Relaxed structures from a DFT study of Hf on Mo's site beside an adatom of H in free-standing monolayer 2H-MoS2

They can include metastable forms and reference structures, such as a clean host or a free molecule. Learned potentials proposed many of the starting structures, and made any amorphous part.

A slab (HHfMo35S72, net moment 1 μB), relaxed in HSE06:
109
Lattice="18.902 0 0 -9.451 16.3696 0 0 0 19" pbc="T T F"
S 0.01 1.943 7.903
S 15.692 1.853 7.938
S -1.59 4.582 7.948
S 1.588 4.583 7.95
S -3.152 7.284 7.95
S 0 7.287 7.95
S 3.151 7.287 7.948
S -4.712 9.992 7.95
S -1.568 10.003 7.949
S -6.251 12.692 7.945
S -3.128 12.722 7.948
S 6.255 12.694 7.948
S -7.766 15.389 7.923
S 7.775 15.384 7.923
S -4.681 15.452 7.95
S -1.56 15.455 7.949
S 3.163 1.826 7.957
S 6.309 1.82 7.952
S 9.444 1.821 7.953
S 12.577 1.825 7.955
S 4.729 4.554 7.952
S 7.874 4.551 7.952
S 11.016 4.553 7.953
S 14.158 4.564 7.953
S 6.299 7.277 7.952
S 9.446 7.277 7.953
S 12.595 7.28 7.951
S 1.573 10.004 7.951
S 4.713 9.994 7.951
S 7.873 10 7.954
S 11.027 9.999 7.951
S 0.004 12.728 7.951
S 3.135 12.726 7.953
S 9.453 12.735 7.973
S 1.565 15.458 7.952
S 4.684 15.456 7.95
Hf 0.028 0.02 9.501
Mo 9.451 0 9.502
Mo 12.578 0.001 9.505
H 17.204 0.975 9.507
Mo 4.735 2.733 9.499
Mo 7.875 2.733 9.5
Mo 11.011 2.734 9.502
Mo 14.14 2.75 9.504
Mo -1.603 2.788 9.501
Mo 1.613 2.778 9.499
Mo -3.162 5.474 9.501
Mo -0.003 5.476 9.5
Mo 3.157 5.48 9.499
Mo 6.302 5.461 9.5
Mo 9.445 5.46 9.501
Mo 12.588 5.467 9.501
Mo -4.725 8.182 9.5
Mo -1.575 8.19 9.5
Mo 1.575 8.191 9.5
Mo 4.721 8.185 9.501
Mo 7.872 8.185 9.501
Mo 11.023 8.185 9.501
Mo -6.284 10.889 9.5
Mo -3.138 10.906 9.5
Mo 0.002 10.912 9.501
Mo 3.143 10.909 9.503
Mo 6.283 10.893 9.503
Mo 9.453 10.907 9.501
Mo -7.796 13.592 9.5
Mo -4.693 13.625 9.5
Mo -1.563 13.637 9.501
Mo 1.568 13.639 9.503
Mo 4.701 13.634 9.505
Mo 7.806 13.579 9.504
Mo -6.243 16.366 9.498
Mo -3.122 16.365 9.5
Mo 6.233 16.363 9.505
S 3.163 1.826 11.041
S 6.308 1.82 11.047
S 1.588 4.583 11.048
S 4.729 4.554 11.046
S 7.873 4.551 11.049
S 6.299 7.276 11.049
S 9.447 7.277 11.049
S 12.596 7.281 11.05
S 7.874 9.999 11.05
S 11.028 9.999 11.05
S 9.455 12.735 11.031
S -4.682 15.453 11.048
S 9.443 1.822 11.051
S 12.576 1.826 11.052
S 0.012 1.943 11.097
S 15.694 1.853 11.067
S -1.589 4.583 11.053
S 11.015 4.554 11.05
S 14.159 4.566 11.051
S -3.152 7.284 11.051
S 0 7.286 11.05
S 3.15 7.286 11.053
S -4.712 9.992 11.05
S -1.569 10.002 11.051
S 1.572 10.003 11.052
S 4.713 9.993 11.054
S -6.25 12.692 11.054
S -3.129 12.722 11.052
S 0.002 12.727 11.053
S 3.134 12.725 11.054
S 6.256 12.693 11.06
S -7.764 15.39 11.075
S 7.779 15.385 11.083
S -1.562 15.455 11.053
S 1.563 15.458 11.055
S 4.685 15.456 11.059

A slab (HHfMo35S72, charge +2, net moment 3 μB), relaxed in rev-vdW-DF2:
109
Lattice="19.0201 0 0 -9.5101 16.4719 0 0 0 19" pbc="T T F"
S 3.176 1.833 7.303
S 6.349 1.833 7.292
S 9.507 1.831 7.292
S 12.665 1.832 7.302
S 15.835 1.837 7.311
S 0.002 1.955 7.269
S -1.602 4.626 7.289
S 1.599 4.631 7.286
S 4.762 4.582 7.292
S 7.925 4.575 7.292
S 11.088 4.575 7.293
S 14.251 4.581 7.294
S -3.175 7.334 7.289
S 0 7.341 7.289
S 3.173 7.336 7.29
S 6.339 7.318 7.292
S 9.506 7.315 7.293
S 12.675 7.318 7.289
S -4.746 10.055 7.289
S -1.581 10.069 7.289
S 1.584 10.07 7.292
S 4.747 10.055 7.297
S 7.92 10.052 7.303
S 11.093 10.052 7.294
S -6.305 12.771 7.29
S -3.153 12.801 7.289
S 0.003 12.809 7.292
S 3.158 12.804 7.302
S 6.304 12.767 7.301
S 9.509 12.795 7.312
S -7.815 15.496 7.269
S -4.7 15.541 7.287
S 4.698 15.548 7.301
S -1.571 15.552 7.29
S 1.571 15.555 7.297
S 7.832 15.503 7.367
Hf 0.065 0.037 8.848
Mo 6.367 0 8.863
Mo 9.506 0.002 8.867
Mo 12.647 0 8.879
Mo 15.733 0.007 8.889
Mo 4.759 2.748 8.862
Mo 7.928 2.746 8.864
Mo 11.083 2.748 8.868
Mo -1.607 2.818 8.865
Mo 1.607 2.824 8.862
Mo 14.251 2.755 8.872
Mo -0.002 5.519 8.862
Mo 3.183 5.514 8.863
Mo 6.343 5.493 8.864
Mo 9.506 5.488 8.864
Mo 12.671 5.495 8.864
Mo 15.832 5.512 8.864
Mo -1.587 8.246 8.862
Mo 1.586 8.246 8.864
Mo 4.754 8.231 8.867
Mo 7.921 8.224 8.868
Mo 11.095 8.226 8.864
Mo 14.261 8.234 8.862
Mo -3.162 10.975 8.862
Mo 0 10.981 8.865
Mo 3.163 10.973 8.871
Mo 6.324 10.953 8.879
Mo 9.512 10.965 8.872
Mo 12.69 10.955 8.864
Mo 7.873 13.621 8.89
Mo -7.873 13.672 8.865
Mo -4.731 13.711 8.863
Mo -1.576 13.722 8.864
Mo 1.575 13.725 8.871
Mo 4.735 13.715 8.879
Mo -6.261 16.451 8.862
S 3.175 1.834 10.421
S 6.347 1.833 10.433
S 9.503 1.833 10.44
S 12.659 1.841 10.443
S 15.835 1.86 10.437
S -1.6 4.628 10.437
S 1.599 4.629 10.438
S 4.761 4.58 10.434
S 7.924 4.575 10.435
S 11.087 4.579 10.436
S 14.251 4.59 10.437
S -3.175 7.335 10.436
S -0.002 7.34 10.437
S 3.17 7.332 10.439
S 6.339 7.313 10.44
S 9.509 7.312 10.436
S 12.677 7.319 10.437
S 4.739 10.045 10.446
S 7.924 10.042 10.443
S 11.101 10.046 10.438
S -4.745 10.054 10.436
S -1.583 10.067 10.437
S 1.579 10.066 10.441
S -6.302 12.772 10.438
S -3.154 12.8 10.437
S -0.003 12.806 10.441
S 3.149 12.8 10.445
S 9.528 12.783 10.438
S -4.701 15.542 10.438
S 7.839 15.507 10.383
S -1.575 15.551 10.439
S 1.559 15.553 10.446
S 0.004 1.952 10.453
S 6.292 12.755 10.464
S -7.818 15.5 10.454
S 4.682 15.544 10.464
H 7.641 15.394 11.731

A slab (HHfMo35S72, charge +1, net moment 2 μB), relaxed in rev-vdW-DF2:
109
Lattice="19.0201 0 0 -9.5101 16.4719 0 0 0 19" pbc="T T F"
S 3.183 1.839 7.311
S 6.35 1.831 7.307
S 9.506 1.832 7.31
S 12.667 1.833 7.319
S 15.833 1.836 7.324
S -0.002 1.956 7.275
S -1.6 4.628 7.305
S 1.6 4.624 7.307
S 4.76 4.584 7.308
S 7.926 4.576 7.308
S 11.088 4.574 7.31
S 14.252 4.584 7.309
S -3.174 7.334 7.305
S -0.001 7.343 7.304
S 3.173 7.337 7.305
S 6.339 7.317 7.31
S 9.505 7.316 7.31
S 12.677 7.319 7.307
S -4.746 10.056 7.305
S -1.579 10.07 7.306
S 1.584 10.069 7.31
S 4.744 10.054 7.313
S 7.921 10.054 7.319
S 11.096 10.05 7.309
S -6.304 12.773 7.306
S -3.152 12.8 7.304
S 0.001 12.809 7.309
S 3.158 12.805 7.318
S 6.303 12.765 7.314
S 9.506 12.793 7.324
S -7.817 15.493 7.275
S -4.706 15.546 7.307
S 4.695 15.547 7.313
S -1.57 15.552 7.305
S 1.57 15.553 7.313
S 7.831 15.504 7.37
Hf 0.062 0.036 8.847
Mo 9.507 0.001 8.882
Mo 15.731 0.006 8.896
Mo 4.763 2.749 8.875
Mo 7.925 2.749 8.879
Mo 11.083 2.747 8.883
Mo -1.602 2.814 8.876
Mo 1.609 2.803 8.872
Mo 14.254 2.759 8.885
Mo -0.001 5.522 8.876
Mo 3.182 5.517 8.877
Mo 6.342 5.489 8.879
Mo 9.507 5.489 8.879
Mo 12.671 5.495 8.879
Mo 15.834 5.512 8.878
Mo -4.756 8.236 8.877
Mo -1.586 8.246 8.877
Mo 1.585 8.243 8.879
Mo 4.754 8.233 8.882
Mo 7.921 8.225 8.883
Mo 11.093 8.226 8.879
Mo -3.162 10.976 8.877
Mo 0.001 10.982 8.88
Mo 3.163 10.974 8.885
Mo 6.321 10.952 8.892
Mo 9.516 10.965 8.885
Mo 12.691 10.956 8.877
Mo 7.873 13.621 8.897
Mo -7.878 13.679 8.876
Mo -4.728 13.71 8.876
Mo -1.579 13.723 8.879
Mo 1.575 13.724 8.885
Mo 4.736 13.716 8.891
Mo -6.28 16.464 8.872
Mo -3.142 16.47 8.877
Mo 3.135 16.47 8.892
S 3.18 1.837 10.435
S 6.346 1.831 10.446
S 15.835 1.854 10.446
S -1.598 4.626 10.447
S 1.599 4.618 10.443
S 4.758 4.58 10.446
S 7.925 4.576 10.449
S 11.088 4.578 10.45
S -3.174 7.334 10.449
S 12.678 7.32 10.449
S -4.746 10.057 10.449
S -6.304 12.776 10.446
S 9.523 12.785 10.447
S -4.712 15.548 10.442
S 7.841 15.509 10.385
S 9.502 1.833 10.452
S 12.663 1.841 10.453
S -0.002 1.945 10.461
S 14.252 4.592 10.45
S -0.002 7.34 10.451
S 3.17 7.332 10.453
S 6.339 7.312 10.452
S 9.508 7.314 10.45
S 4.738 10.046 10.46
S 7.926 10.046 10.453
S 11.103 10.047 10.45
S -1.582 10.068 10.451
S 1.579 10.065 10.454
S -3.155 12.8 10.451
S -0.004 12.807 10.454
S 3.152 12.801 10.457
S 6.294 12.756 10.473
S -7.826 15.499 10.461
S 4.683 15.544 10.474
S -1.575 15.552 10.453
S 1.559 15.552 10.46
H 7.62 15.383 11.725

A slab (HHfMo35S72, net moment 1 μB), relaxed in rev-vdW-DF2:
109
Lattice="19.0201 0 0 -9.5101 16.4719 0 0 0 19" pbc="T T F"
S 3.167 1.829 7.311
S 6.344 1.83 7.291
S 9.509 1.83 7.292
S 12.671 1.828 7.307
S 15.834 1.836 7.318
S 0.005 1.949 7.276
S -1.6 4.614 7.299
S 1.595 4.629 7.29
S 4.757 4.579 7.291
S 7.924 4.575 7.29
S 11.091 4.574 7.293
S 14.258 4.579 7.299
S -3.173 7.332 7.288
S -0.001 7.339 7.288
S 3.172 7.335 7.289
S 6.339 7.32 7.292
S 9.507 7.318 7.292
S 12.677 7.319 7.292
S -4.747 10.058 7.288
S -1.581 10.068 7.288
S 1.584 10.07 7.291
S 4.746 10.059 7.298
S 7.919 10.06 7.307
S 11.094 10.058 7.299
S -6.315 12.779 7.299
S -3.155 12.801 7.288
S 0.003 12.809 7.291
S 3.161 12.806 7.304
S 6.311 12.775 7.31
S 9.507 12.795 7.318
S -7.819 15.501 7.276
S -4.704 15.539 7.29
S 4.709 15.55 7.31
S -1.572 15.551 7.289
S 1.574 15.553 7.298
S 7.834 15.504 7.353
Hf 0.042 0.024 8.849
Mo 9.507 -0.001 8.864
Mo 15.752 0.012 8.893
Mo 4.757 2.747 8.86
Mo 7.925 2.745 8.859
Mo 11.085 2.748 8.866
Mo -1.607 2.796 8.872
Mo 1.598 2.823 8.865
Mo 14.252 2.755 8.876
Mo -3.182 5.516 8.864
Mo -0.001 5.522 8.863
Mo 3.181 5.514 8.861
Mo 6.34 5.491 8.859
Mo 9.507 5.489 8.859
Mo 12.673 5.492 8.862
Mo -4.754 8.236 8.86
Mo -1.586 8.245 8.859
Mo 1.584 8.246 8.861
Mo 4.753 8.234 8.864
Mo 7.922 8.226 8.865
Mo 11.093 8.229 8.862
Mo -6.324 10.958 8.864
Mo -3.163 10.975 8.859
Mo 0 10.981 8.86
Mo 3.162 10.974 8.869
Mo 6.319 10.956 8.88
Mo 9.512 10.965 8.876
Mo 7.887 13.635 8.893
Mo -7.892 13.682 8.872
Mo -4.728 13.71 8.863
Mo -1.577 13.72 8.86
Mo 1.575 13.723 8.869
Mo 4.733 13.714 8.881
Mo -6.266 16.444 8.865
Mo -3.145 16.47 8.86
Mo 3.137 16.467 8.88
S 3.171 1.831 10.416
S 6.344 1.832 10.428
S 9.502 1.832 10.432
S 12.66 1.838 10.441
S 15.833 1.859 10.444
S -1.598 4.621 10.434
S 1.597 4.63 10.435
S 4.759 4.578 10.428
S 7.923 4.574 10.426
S 11.088 4.579 10.431
S 14.255 4.592 10.435
S -3.173 7.337 10.433
S -0.002 7.342 10.432
S 3.17 7.332 10.433
S 6.338 7.313 10.431
S 9.509 7.313 10.43
S 12.679 7.32 10.429
S 4.737 10.046 10.443
S 7.922 10.045 10.44
S 11.104 10.049 10.434
S -4.743 10.056 10.433
S -1.583 10.068 10.429
S 1.577 10.066 10.434
S -6.307 12.778 10.433
S -3.153 12.799 10.432
S -0.004 12.805 10.434
S 3.149 12.799 10.442
S 9.526 12.782 10.443
S -4.702 15.54 10.435
S 7.841 15.508 10.396
S -1.575 15.551 10.433
S 1.559 15.551 10.443
S 0.007 1.945 10.454
S 6.297 12.76 10.46
S -7.821 15.505 10.454
S 4.69 15.545 10.46
H 7.572 15.352 11.724

A slab (HHfMo35S72, charge -1), relaxed in rev-vdW-DF2:
109
Lattice="19.0201 0 0 -9.5101 16.4719 0 0 0 19" pbc="T T F"
S 3.171 1.831 7.335
S 6.342 1.828 7.325
S 9.508 1.829 7.327
S 12.674 1.829 7.334
S 15.843 1.839 7.343
S 0.001 1.934 7.283
S -1.593 4.607 7.327
S 1.593 4.61 7.32
S 4.755 4.579 7.325
S 7.924 4.575 7.326
S 11.093 4.575 7.329
S 14.261 4.579 7.332
S -3.17 7.331 7.324
S 0 7.335 7.322
S 3.169 7.332 7.321
S 6.338 7.32 7.327
S 9.508 7.319 7.329
S 12.68 7.321 7.329
S -4.746 10.061 7.324
S -1.581 10.068 7.322
S 1.583 10.069 7.322
S 4.746 10.059 7.325
S 7.921 10.061 7.334
S 11.096 10.061 7.332
S -6.317 12.789 7.327
S -3.158 12.804 7.322
S 0.001 12.808 7.321
S 3.16 12.806 7.326
S 6.317 12.783 7.324
S 9.514 12.801 7.343
S -7.834 15.506 7.284
S -4.722 15.546 7.32
S 7.854 15.516 7.343
S -1.576 15.551 7.321
S 1.574 15.553 7.325
S 4.719 15.551 7.324
Hf 0.06 0.035 8.886
Mo 15.765 0.007 8.906
Mo 4.759 2.748 8.892
Mo 7.925 2.744 8.893
Mo 11.089 2.745 8.897
Mo -1.604 2.793 8.899
Mo 1.602 2.798 8.893
Mo 14.256 2.752 8.902
Mo -3.175 5.512 8.896
Mo 0.002 5.516 8.893
Mo 3.173 5.512 8.892
Mo 6.339 5.491 8.893
Mo 9.507 5.489 8.895
Mo 12.676 5.493 8.896
Mo -4.752 8.238 8.895
Mo -1.584 8.245 8.893
Mo 1.584 8.245 8.892
Mo 4.75 8.236 8.894
Mo 7.922 8.231 8.897
Mo 11.095 8.231 8.896
Mo -6.324 10.966 8.896
Mo -3.162 10.978 8.893
Mo 0.001 10.982 8.892
Mo 3.162 10.976 8.894
Mo 6.32 10.963 8.901
Mo 9.511 10.97 8.902
Mo 7.888 13.649 8.906
Mo -7.893 13.687 8.899
Mo -4.733 13.716 8.893
Mo -1.577 13.721 8.892
Mo 1.577 13.722 8.894
Mo 4.737 13.716 8.897
Mo -6.286 16.46 8.893
Mo -3.15 16.464 8.892
Mo -0.003 16.468 8.894
Mo 3.145 16.464 8.901
S 3.173 1.832 10.45
S 7.858 15.518 10.406
S 6.341 1.828 10.458
S 9.504 1.828 10.462
S 12.667 1.831 10.466
S 0.006 1.938 10.501
S 15.843 1.852 10.463
S -1.591 4.612 10.465
S 1.595 4.611 10.464
S 4.754 4.578 10.458
S 7.922 4.573 10.46
S 11.091 4.576 10.463
S 14.261 4.586 10.464
S -3.168 7.334 10.465
S 0.001 7.336 10.463
S 3.167 7.33 10.463
S 6.336 7.317 10.462
S 9.509 7.317 10.463
S 12.681 7.322 10.463
S -4.743 10.061 10.465
S -1.581 10.069 10.463
S 1.58 10.068 10.463
S 4.739 10.054 10.467
S 7.919 10.055 10.466
S 11.102 10.057 10.464
S -6.312 12.788 10.465
S -3.156 12.804 10.463
S -0.001 12.807 10.463
S 3.155 12.803 10.464
S 6.304 12.774 10.477
S 9.526 12.794 10.463
S -7.829 15.509 10.501
S -4.719 15.547 10.464
S -1.578 15.55 10.463
S 1.566 15.549 10.467
S 4.704 15.545 10.477
H 7.525 15.325 11.717
